Relaxed crystal structures

GaVO4 (Cmcm), relaxed in r2SCAN:
{"group": "Cmcm", "cell": {"a": 5.576, "b": 8.194, "c": 6.016}, "sites": [["Ga", "4a", 0, 0, 0], ["V", "4c", 0, 0.358, 0.25], ["O", "8g", 0.2662, 0.4794, 0.25], ["O", "8f", 0, 0.238, 0.0297]]}

V2O5 (P4/n), relaxed in r2SCAN+U:
{"group": "P4/n", "origin": 2, "cell": {"a": 6.325, "c": 4.422}, "sites": [["V", "2c", 0.25, 0.25, 0.8178], ["V", "2b", 0.25, 0.75, 0.5], ["O", "2c", 0.25, 0.25, 0.1752], ["O", "8g", 0.2948, 0.5343, 0.7221]]}

TaV3O10 (P4), relaxed in r2SCAN:
{"group": "P4", "cell": {"a": 6.543, "c": 4.104}, "sites": [["V", "1a", 0, 0, 0.811], ["Ta", "1b", 0.5, 0.5, 0.1898], ["V", "2c", 0, 0.5, 0.5079], ["O", "1a", 0, 0, 0.197], ["O", "1b", 0.5, 0.5, 0.7518], ["O", "4d", 0.0382, 0.2809, 0.7278], ["O", "4d", 0.4578, 0.2046, 0.2619]]}

V2O5 (Pmmn), relaxed in r2SCAN:
{"group": "Pmmn", "origin": 2, "cell": {"a": 11.52, "b": 3.541, "c": 4.374}, "sites": [["V", "4f", 0.1016, 0.25, 0.8872], ["O", "4f", 0.1039, 0.25, 0.5276], ["O", "4f", 0.9314, 0.25, 0.0055], ["O", "2a", 0.25, 0.25, -0.0053]]}

VSbO5 (C2/c), relaxed in r2SCAN+U:
{"group": "C2/c", "cell": {"a": 7.089, "b": 8.634, "c": 7.205, "beta": 113.89}, "sites": [["Sb", "4b", 0, 0.5, 0], ["V", "4e", 0, 0.1632, 0.25], ["O", "4e", 0, 0.5779, 0.25], ["O", "8f", 0.2021, 0.0515, 0.4058], ["O", "8f", 0.0764, 0.2852, 0.1086]]}

VSbO5 (P-1), relaxed in r2SCAN:
{"group": "P-1", "cell": {"a": 5.579, "b": 7.205, "c": 5.581, "alpha": 73.45, "beta": 100.32, "gamma": 75.85}, "sites": [["V", "2i", 0.3471, 0.768, 0.1648], ["Sb", "1b", 0, 0, 0.5], ["Sb", "1g", 0, 0.5, 0.5], ["O", "2i", 0.0417, 0.266, 0.3915], ["O", "2i", 0.1728, 0.6062, 0.2306], ["O", "2i", 0.2364, 0.9294, 0.8475], ["O", "2i", 0.2998, 0.903, 0.3664], ["O", "2i", 0.3363, 0.367, 0.7653]]}

VSbO5 (P212121), relaxed in r2SCAN:
{"group": "P2_12_12_1", "cell": {"a": 11.705, "b": 5.359, "c": 6.801}, "sites": [["Sb", "4a", 0.0573, 0.2542, 0.5945], ["V", "4a", 0.344, 0.2282, 0.7861], ["O", "4a", 0.9779, 0.4367, 0.7924], ["O", "4a", 0.1066, 0.5546, 0.445], ["O", "4a", 0.1377, 0.0644, 0.3831], ["O", "4a", 0.2023, 0.2771, 0.7431], ["O", "4a", 0.4171, 0.2497, 0.5711]]}

VSbO5 (Pnna), relaxed in r2SCAN:
{"group": "Pnna", "cell": {"a": 13.426, "b": 10.897, "c": 6.729}, "sites": [["V", "4c", 0.25, 0, 0.0854], ["V", "4d", 0.561, 0.25, 0.25], ["Sb", "4a", 0, 0, 0], ["Sb", "4d", 0.1209, 0.25, 0.25], ["O", "8e", 0.0151, 0.6283, 0.2955], ["O", "8e", 0.0225, 0.1219, 0.2093], ["O", "8e", 0.1319, 0.2243, 0.5437], ["O", "8e", 0.1456, 0.5127, 0.5593], ["O", "8e", 0.2313, 0.1264, 0.2301]]}

VSbO5 (P41212), relaxed in r2SCAN:
{"group": "P4_12_12", "cell": {"a": 9.279, "c": 5.047}, "sites": [["V", "4a", 0.2167, 0.2167, 0], ["Sb", "4a", 0.5973, 0.5973, 0], ["O", "4a", 0.9454, 0.9454, 0], ["O", "8b", 0.0391, 0.238, 0.085], ["O", "8b", 0.1688, 0.7508, 0.9936]]}
